Relaxed structures from a DFT study of Cl on N's site at the top of the slip by 1/2[1-10] on (110) in TiN (Fm-3m)

They can include metastable forms and reference structures, such as a clean host or a free molecule. Learned potentials proposed many of the starting structures, and made any amorphous part.

A guest at one site (ClN59Ti60), relaxed in r2SCAN with the slip held:
120
Lattice="5.9855 -4.2324 0 5.9855 4.2324 0 0 -2.1162 22.8036" pbc="T T T"
Ti 4.488 -2.116 0.79
Ti 7.482 -2.116 0.791
N 1.496 0 0.791
N 4.488 0 0.791
N 7.482 0 0.79
N 10.476 0 0.791
Ti 4.49 2.116 0.79
Ti 7.482 2.116 0.795
Ti 5.986 -4.232 2.287
N 2.996 -2.116 2.278
N 5.984 -2.116 2.278
N 8.98 -2.116 2.278
Ti 2.992 0 2.287
Ti 5.987 0 2.287
Ti 8.977 0 2.287
N 5.983 2.116 2.278
Ti 7.482 2.117 3.75
Ti 4.488 -2.116 3.757
Ti 7.482 -2.116 3.753
N 1.496 -0.001 3.765
N 4.49 0 3.765
N 7.482 0.001 3.765
N 10.474 0 3.765
Ti 4.49 2.116 3.757
Ti 5.987 -4.237 5.244
N 5.975 -2.116 5.245
N 8.989 -2.116 5.245
Ti 2.991 -0.005 5.244
Ti 5.987 0.005 5.246
Ti 8.976 0.005 5.246
N 2.99 -2.116 5.254
N 5.988 2.116 5.254
Ti 7.482 -2.117 6.688
N 1.496 -0.006 6.736
N 4.489 0 6.738
N 7.482 0.006 6.735
N 10.475 0 6.738
Ti 7.482 2.117 6.741
Ti 4.489 -2.116 6.768
Ti 4.489 2.116 6.768
N 5.95 -2.116 8.207
N 9.014 -2.116 8.207
Ti 5.977 -4.242 8.255
N 2.999 -2.116 8.261
Ti 3.001 -0.01 8.255
Ti 5.978 0.01 8.253
Ti 8.986 0.01 8.253
N 5.979 2.116 8.261
Ti 7.482 -2.115 9.4
Ti 7.482 2.116 9.618
Ti 4.489 -2.116 9.695
N 1.496 0.001 9.681
N 4.489 0 9.709
N 7.482 -0.002 9.681
N 10.474 0 9.709
Ti 4.489 2.116 9.695
Cl 7.482 -2.116 11.649
Ti 4.489 -4.233 11.724
N 1.496 -2.116 11.672
N 4.528 -2.116 11.712
N 10.435 -2.116 11.712
Ti 1.496 -0.224 11.701
Ti 4.489 0 11.724
Ti 7.482 0.224 11.703
N 5.99 -4.23 13.132
N 2.988 0.002 13.132
N 5.99 -0.002 13.132
N 8.974 -0.002 13.132
Ti 2.989 -2.116 13.169
Ti 5.989 2.116 13.169
Ti 5.825 -2.116 13.325
Ti 9.139 -2.116 13.325
Ti 7.482 -4.222 14.64
N 7.482 -2.116 14.65
Ti 7.482 -0.01 14.639
Ti 4.489 -4.233 14.659
N 1.496 -2.116 14.669
N 4.443 -2.116 14.714
N 10.521 -2.116 14.714
Ti 4.489 0 14.659
N 5.991 -4.23 16.158
Ti 3.003 -2.116 16.154
Ti 5.995 -2.116 16.17
Ti 8.969 -2.116 16.17
N 2.987 0.002 16.158
N 5.991 -0.003 16.158
N 8.973 -0.003 16.158
Ti 5.976 2.116 16.154
N 1.496 -2.116 17.648
N 7.482 -2.116 17.649
Ti 4.488 -4.232 17.658
Ti 7.482 -4.234 17.661
N 4.485 -2.116 17.653
N 10.479 -2.116 17.653
Ti 4.49 0 17.658
Ti 7.482 0.002 17.661
N 5.985 -4.234 19.133
Ti 2.992 -2.116 19.139
Ti 5.981 -2.116 19.126
Ti 8.982 -2.116 19.126
N 2.993 -0.002 19.133
N 5.985 0.002 19.134
N 8.979 0.002 19.134
Ti 5.986 2.116 19.139
Ti 4.489 -4.232 20.617
Ti 7.482 -4.23 20.619
N 1.496 -2.116 20.622
N 4.492 -2.116 20.623
N 7.482 -2.116 20.621
N 10.472 -2.116 20.623
Ti 4.489 0 20.617
Ti 7.482 -0.003 20.619
N 5.985 -4.232 22.108
Ti 2.992 -2.116 22.106
Ti 5.984 -2.117 22.111
Ti 8.98 -2.117 22.111
N 2.994 0 22.108
N 5.985 0 22.108
N 8.979 0 22.108
Ti 5.986 2.117 22.106

A guest at one site (ClN59Ti60), relaxed in r2SCAN with the slip held:
120
Lattice="5.9855 -4.2324 0 5.9855 4.2324 0 0 -2.1162 22.8036" pbc="T T T"
Ti 4.491 -2.116 0.803
Ti 7.48 -2.116 0.803
N 1.497 0 0.799
N 4.489 0 0.8
N 7.482 0 0.8
N 10.474 0 0.799
Ti 4.491 2.116 0.798
Ti 7.48 2.116 0.798
Ti 5.985 -4.232 2.298
N 2.992 -2.116 2.289
N 5.985 -2.116 2.288
N 8.979 -2.116 2.289
Ti 2.99 0 2.295
Ti 5.985 0 2.299
Ti 8.981 0 2.295
N 5.985 2.116 2.288
Ti 4.49 -2.117 3.767
Ti 7.481 -2.117 3.767
N 1.497 0 3.773
N 4.49 0 3.772
N 7.481 0 3.772
N 10.474 0 3.773
Ti 4.489 2.117 3.768
Ti 7.482 2.117 3.768
Ti 5.985 -4.232 5.249
Ti 2.994 0 5.246
Ti 8.977 0 5.246
N 2.993 -2.116 5.264
N 5.985 -2.117 5.263
N 8.978 -2.116 5.264
Ti 5.985 -0.001 5.259
N 5.985 2.117 5.263
N 1.495 0 6.741
N 4.492 0 6.746
N 7.479 0 6.746
N 10.476 0 6.741
Ti 4.49 -2.116 6.759
Ti 7.481 -2.116 6.759
Ti 4.49 2.117 6.759
Ti 7.481 2.117 6.759
Ti 3.002 0 8.232
Ti 8.969 0 8.232
Ti 5.985 -4.232 8.258
N 2.993 -2.116 8.264
N 5.985 -2.113 8.267
N 8.978 -2.116 8.264
Ti 5.985 0 8.26
N 5.985 2.113 8.267
N 1.5 0 9.619
N 10.471 0 9.619
Ti 4.482 -2.09 9.664
Ti 7.489 -2.09 9.664
N 4.498 0 9.681
N 7.473 0 9.681
Ti 4.482 2.091 9.664
Ti 7.489 2.091 9.664
Ti 1.809 0 11.51
Ti 10.162 0 11.51
N 1.504 -2.087 11.682
N 4.48 -2.145 11.681
N 7.49 -2.145 11.681
N 10.467 -2.087 11.682
Ti 4.438 0 11.665
Ti 7.533 0 11.665
Cl 5.985 -4.232 13.01
Ti 5.985 -1.899 13.121
N 5.985 0 13.102
Ti 5.985 1.899 13.12
Ti 2.993 -2.116 13.151
Ti 8.978 -2.116 13.151
N 3.029 0 13.204
N 8.942 0 13.204
N 1.484 -2.103 14.645
N 4.501 -2.129 14.645
N 7.47 -2.129 14.645
N 10.487 -2.103 14.645
Ti 4.497 -0.001 14.661
Ti 7.474 -0.001 14.661
Ti 4.343 -4.232 14.801
Ti 7.628 -4.232 14.801
N 5.985 -4.233 16.147
Ti 5.985 -2.143 16.15
Ti 5.985 2.143 16.149
Ti 2.993 -2.116 16.161
Ti 8.978 -2.116 16.161
N 3.033 0 16.194
N 5.985 0 16.159
N 8.938 0 16.194
Ti 4.504 -4.233 17.665
Ti 7.467 -4.233 17.665
N 1.493 -2.113 17.655
N 4.493 -2.119 17.656
N 7.478 -2.119 17.656
N 10.478 -2.113 17.655
Ti 4.483 0 17.651
Ti 7.488 0 17.651
N 5.985 -4.233 19.144
Ti 2.993 -2.116 19.137
Ti 5.985 -2.112 19.145
Ti 8.978 -2.116 19.137
N 2.996 0 19.147
N 5.985 0 19.139
N 8.975 0 19.147
Ti 5.985 2.112 19.145
Ti 4.487 -4.232 20.626
Ti 7.484 -4.232 20.626
N 1.497 -2.118 20.627
N 4.488 -2.114 20.627
N 7.483 -2.114 20.627
N 10.474 -2.118 20.627
Ti 4.494 0 20.637
Ti 7.477 0 20.637
N 5.985 -4.232 22.115
Ti 2.993 -2.116 22.11
Ti 5.985 -2.116 22.113
Ti 8.978 -2.116 22.11
N 2.991 0 22.117
N 5.985 0 22.118
N 8.98 0 22.117
Ti 5.985 2.116 22.115

A guest at one site (ClN59Ti60), relaxed in r2SCAN with the slip held:
120
Lattice="5.9855 -4.2324 0 5.9855 4.2324 0 0 -2.1162 22.8036" pbc="T T T"
Ti 4.488 -2.116 0.803
Ti 7.482 -2.118 0.807
N 1.496 0 0.808
N 4.492 0 0.811
N 7.482 0 0.807
N 10.472 0 0.811
Ti 4.49 2.116 0.803
Ti 7.482 2.117 0.807
Ti 5.987 -4.233 2.307
N 2.993 -2.116 2.299
N 5.986 -2.116 2.299
N 8.978 -2.116 2.299
Ti 2.991 -0.001 2.307
Ti 5.987 0 2.308
Ti 8.977 0 2.308
N 5.985 2.116 2.299
Ti 4.489 -2.116 3.779
Ti 7.482 -2.115 3.78
N 1.496 0 3.786
N 4.489 0 3.786
N 7.482 0 3.786
N 10.475 0 3.786
Ti 4.489 2.116 3.779
Ti 7.482 2.115 3.779
Ti 5.987 -4.233 5.268
N 2.993 -2.116 5.275
N 5.986 -2.116 5.277
N 8.978 -2.116 5.277
Ti 2.991 -0.001 5.268
Ti 5.985 0.001 5.267
Ti 8.978 0.001 5.267
N 5.985 2.116 5.275
Ti 4.491 -2.116 6.766
Ti 7.482 -2.115 6.776
N 1.496 0 6.761
N 4.49 0 6.76
N 7.482 -0.001 6.761
N 10.474 0 6.76
Ti 4.488 2.116 6.766
Ti 7.482 2.116 6.774
Ti 5.991 -4.228 8.265
N 2.986 -2.116 8.272
N 5.991 -2.116 8.275
N 8.973 -2.116 8.275
Ti 2.987 0.004 8.265
Ti 5.99 -0.004 8.267
Ti 8.974 -0.004 8.267
N 5.992 2.116 8.272
Ti 4.479 -2.116 9.643
Ti 4.499 2.116 9.643
Ti 7.482 -2.116 9.686
N 1.496 -0.003 9.698
N 4.49 0 9.665
N 7.482 0.003 9.698
N 10.474 0 9.665
Ti 7.482 2.116 9.685
N 4.392 -2.116 11.607
N 4.586 2.116 11.607
Ti 4.49 -4.232 11.652
Ti 7.482 -4.236 11.703
N 1.496 -2.116 11.676
N 7.482 -2.116 11.692
Ti 4.488 0 11.652
Ti 7.482 0.003 11.704
Ti 5.827 -2.117 12.874
Ti 9.136 -2.117 12.874
N 5.989 -4.222 13.096
Ti 2.974 -2.116 13.107
N 2.989 0.01 13.096
N 5.989 -0.01 13.094
N 8.975 -0.01 13.094
Ti 6.004 2.116 13.107
Ti 7.482 -4.454 14.631
Ti 4.489 -4.232 14.598
N 1.496 -2.116 14.636
N 4.51 -2.116 14.617
Cl 7.482 -2.116 14.625
N 10.454 -2.116 14.617
Ti 4.489 0 14.598
Ti 7.482 0.221 14.633
N 5.985 -4.224 16.134
N 2.993 0.008 16.134
N 5.985 -0.009 16.134
N 8.979 -0.009 16.134
Ti 2.986 -2.116 16.155
Ti 5.992 2.116 16.155
Ti 5.803 -2.116 16.308
Ti 9.16 -2.116 16.308
Ti 7.482 -4.203 17.645
N 1.496 -2.116 17.65
N 7.482 -2.116 17.623
Ti 7.482 -0.029 17.645
Ti 4.488 -4.233 17.656
N 4.436 -2.116 17.699
N 10.528 -2.116 17.699
Ti 4.491 0 17.656
N 5.991 -4.228 19.145
Ti 3.006 -2.116 19.126
N 2.987 0.004 19.145
N 5.991 -0.004 19.145
N 8.973 -0.004 19.145
Ti 5.972 2.117 19.126
Ti 5.993 -2.117 19.151
Ti 8.971 -2.117 19.151
Ti 4.489 -4.232 20.635
Ti 7.482 -4.238 20.645
N 1.496 -2.116 20.634
N 4.485 -2.116 20.643
N 7.482 -2.116 20.633
N 10.479 -2.116 20.643
Ti 4.489 0 20.635
Ti 7.482 0.005 20.645
N 5.985 -4.234 22.124
Ti 2.992 -2.116 22.133
Ti 5.984 -2.116 22.123
Ti 8.98 -2.116 22.123
N 2.993 -0.002 22.124
N 5.985 0.002 22.124
N 8.979 0.002 22.124
Ti 5.986 2.116 22.133

A guest at one site (ClN59Ti60), relaxed in r2SCAN with the slip held:
120
Lattice="5.9855 -4.2324 0 5.9855 4.2324 0 0 -2.1162 22.8036" pbc="T T T"
Ti 4.489 -2.116 0.836
Ti 7.482 -2.095 0.815
N 1.496 0 0.825
N 7.482 0 0.81
Ti 4.49 2.116 0.836
Ti 7.482 2.094 0.815
N 4.436 0 0.88
N 10.528 0 0.88
Ti 5.973 -4.232 2.319
N 2.987 -2.12 2.329
N 5.991 -2.112 2.329
N 8.973 -2.112 2.329
Ti 3.006 0 2.319
Ti 5.993 0 2.346
Ti 8.971 0 2.346
N 5.991 2.112 2.329
Ti 4.489 -2.116 3.808
Ti 7.482 -2.116 3.816
N 1.496 0 3.814
N 4.484 0 3.822
N 7.482 0 3.815
N 10.48 0 3.822
Ti 4.489 2.116 3.808
Ti 7.482 2.116 3.816
Ti 5.988 -4.232 5.309
N 2.993 -2.114 5.306
N 5.985 -2.119 5.306
N 8.979 -2.119 5.306
Ti 2.99 0 5.309
Ti 5.982 0 5.296
Ti 8.982 0 5.296
N 5.985 2.119 5.306
Ti 4.489 -2.116 6.796
Ti 7.482 -2.114 6.8
N 1.496 0 6.788
N 4.492 0 6.791
N 7.482 0 6.788
N 10.472 0 6.791
Ti 4.489 2.116 6.796
Ti 7.482 2.114 6.799
Ti 5.988 -4.232 8.291
N 2.993 -2.117 8.307
N 5.985 -2.116 8.306
N 8.979 -2.116 8.306
Ti 2.99 0 8.291
Ti 5.985 0 8.297
Ti 8.979 0 8.297
N 5.985 2.116 8.307
Ti 4.491 -2.116 9.694
Ti 7.482 -2.116 9.694
N 1.496 0 9.711
N 4.487 0 9.709
N 7.482 0 9.71
N 10.477 0 9.709
Ti 4.488 2.116 9.694
Ti 7.482 2.116 9.694
Ti 4.49 -4.232 11.698
Ti 7.482 -4.229 11.696
N 1.496 -2.115 11.679
N 4.495 -2.116 11.679
N 7.482 -2.117 11.68
N 10.469 -2.116 11.679
Ti 4.489 0 11.698
Ti 7.482 -0.004 11.696
N 5.986 -4.233 13.087
Ti 2.994 -2.116 13.083
Ti 5.985 -2.116 13.102
Ti 8.978 -2.116 13.102
N 2.992 -0.001 13.087
N 5.986 0.001 13.087
N 8.978 0.001 13.087
Ti 5.984 2.116 13.083
Ti 4.489 -4.233 14.586
Ti 7.482 -4.244 14.58
N 1.496 -2.116 14.601
N 4.483 -2.116 14.594
N 7.482 -2.116 14.605
N 10.481 -2.116 14.594
Ti 4.489 0 14.586
Ti 7.482 0.012 14.58
N 5.991 -4.23 16.086
Ti 3.008 -2.116 16.109
Ti 5.993 -2.116 16.086
Ti 8.971 -2.116 16.086
N 2.987 0.003 16.086
N 5.991 -0.003 16.086
N 8.973 -0.003 16.086
Ti 5.97 2.116 16.109
N 4.434 -2.116 17.532
N 10.53 -2.116 17.532
Ti 4.49 -4.232 17.584
Ti 7.482 -4.209 17.608
N 1.496 -2.116 17.59
N 7.482 -2.116 17.605
Ti 4.488 0 17.584
Ti 7.482 -0.024 17.607
Ti 5.81 -2.116 18.912
Ti 9.154 -2.116 18.912
N 5.989 -4.221 19.099
Ti 2.997 -2.116 19.078
N 2.989 0.012 19.099
N 5.99 -0.012 19.1
N 8.974 -0.012 19.1
Ti 5.981 2.116 19.078
Ti 7.482 -4.461 20.61
Ti 4.489 -4.232 20.609
N 1.496 -2.116 20.605
N 4.495 -2.116 20.611
Cl 7.482 -2.116 20.608
N 10.469 -2.116 20.611
Ti 4.489 0 20.609
Ti 7.482 0.229 20.612
N 5.989 -4.221 22.118
Ti 2.989 -2.116 22.133
N 2.989 0.011 22.118
N 5.989 -0.011 22.118
N 8.975 -0.011 22.118
Ti 5.99 2.116 22.133
Ti 5.805 -2.116 22.296
Ti 9.159 -2.116 22.296

A guest at one site (ClN59Ti60), relaxed in r2SCAN with the slip held:
120
Lattice="5.9855 -4.2324 0 5.9855 4.2324 0 0 -2.1162 22.8036" pbc="T T T"
N 1.492 0.013 0.809
N 4.494 -0.012 0.809
N 7.477 -0.012 0.809
N 10.479 0.013 0.809
Ti 4.482 2.116 0.829
Ti 7.489 2.116 0.829
Ti 4.308 -2.116 0.986
Ti 7.663 -2.116 0.986
Ti 5.985 -4.211 2.322
N 5.985 -2.116 2.307
Ti 2.993 0 2.338
Ti 5.985 -0.022 2.322
Ti 8.978 0 2.338
N 5.985 2.116 2.321
N 2.94 -2.116 2.38
N 9.031 -2.116 2.38
Ti 4.496 -2.117 3.819
Ti 7.475 -2.117 3.819
N 1.491 0.004 3.822
N 4.495 -0.004 3.822
N 7.476 -0.004 3.822
N 10.48 0.004 3.822
Ti 4.477 2.117 3.802
Ti 7.494 2.117 3.802
Ti 5.985 -4.234 5.315
N 2.989 -2.116 5.321
N 5.985 -2.116 5.309
N 8.982 -2.116 5.321
Ti 2.993 0 5.305
Ti 5.985 0.001 5.314
Ti 8.978 0 5.305
N 5.985 2.116 5.31
Ti 4.489 -2.116 6.808
Ti 7.482 -2.116 6.808
N 1.498 -0.002 6.795
N 4.488 0.001 6.795
N 7.483 0.001 6.795
N 10.473 -0.002 6.795
Ti 4.493 2.116 6.818
Ti 7.478 2.116 6.818
Ti 5.985 -4.235 8.298
N 2.993 -2.116 8.317
N 5.985 -2.116 8.309
N 8.977 -2.116 8.317
Ti 2.993 0 8.295
Ti 5.985 0.003 8.297
Ti 8.978 0 8.295
N 5.985 2.116 8.309
Ti 4.493 -2.117 9.703
Ti 7.478 -2.117 9.703
N 1.498 0.001 9.718
N 4.488 -0.001 9.717
N 7.483 -0.001 9.717
N 10.473 0.001 9.718
Ti 4.494 2.116 9.704
Ti 7.477 2.116 9.704
Ti 4.493 -4.232 11.703
Ti 7.478 -4.232 11.703
N 1.498 -2.115 11.689
N 4.488 -2.117 11.688
N 7.483 -2.117 11.688
N 10.473 -2.115 11.689
Ti 4.494 0 11.702
Ti 7.477 0 11.702
N 5.985 -4.232 13.097
Ti 2.992 -2.116 13.111
Ti 5.985 -2.113 13.108
Ti 8.979 -2.116 13.111
N 2.992 0 13.089
N 5.985 0 13.096
N 8.979 0 13.089
Ti 5.985 2.113 13.109
Ti 4.489 -4.233 14.598
Ti 7.482 -4.233 14.598
N 1.498 -2.118 14.61
N 4.488 -2.114 14.61
N 7.483 -2.114 14.61
N 10.473 -2.118 14.61
Ti 4.493 0 14.588
Ti 7.478 0 14.588
N 5.985 -4.233 16.097
Ti 2.992 -2.116 16.101
Ti 5.985 -2.115 16.091
Ti 8.979 -2.116 16.101
N 2.996 0 16.085
N 5.985 0 16.096
N 8.975 0 16.085
Ti 5.985 2.115 16.091
Ti 4.496 -4.232 17.587
Ti 7.475 -4.232 17.587
N 1.49 -2.113 17.584
N 4.495 -2.12 17.584
N 7.476 -2.12 17.584
N 10.481 -2.113 17.584
Ti 4.477 -0.001 17.604
Ti 7.494 -0.001 17.604
N 3.046 0 19.026
N 8.925 0 19.026
N 5.985 -4.232 19.099
Ti 2.992 -2.116 19.068
Ti 5.985 -2.138 19.084
Ti 8.979 -2.116 19.068
N 5.985 0 19.085
Ti 5.985 2.138 19.084
Ti 4.308 -4.232 20.42
Ti 7.663 -4.232 20.42
N 1.492 -2.104 20.597
N 4.494 -2.129 20.597
N 7.477 -2.129 20.597
N 10.479 -2.104 20.597
Ti 4.482 0 20.577
Ti 7.489 0 20.577
Cl 5.985 -4.232 22.105
Ti 2.993 -2.116 22.105
Ti 8.978 -2.116 22.105
Ti 5.985 -1.887 22.105
N 2.989 0 22.105
N 5.985 0 22.105
N 8.982 0 22.105
Ti 5.985 1.887 22.105
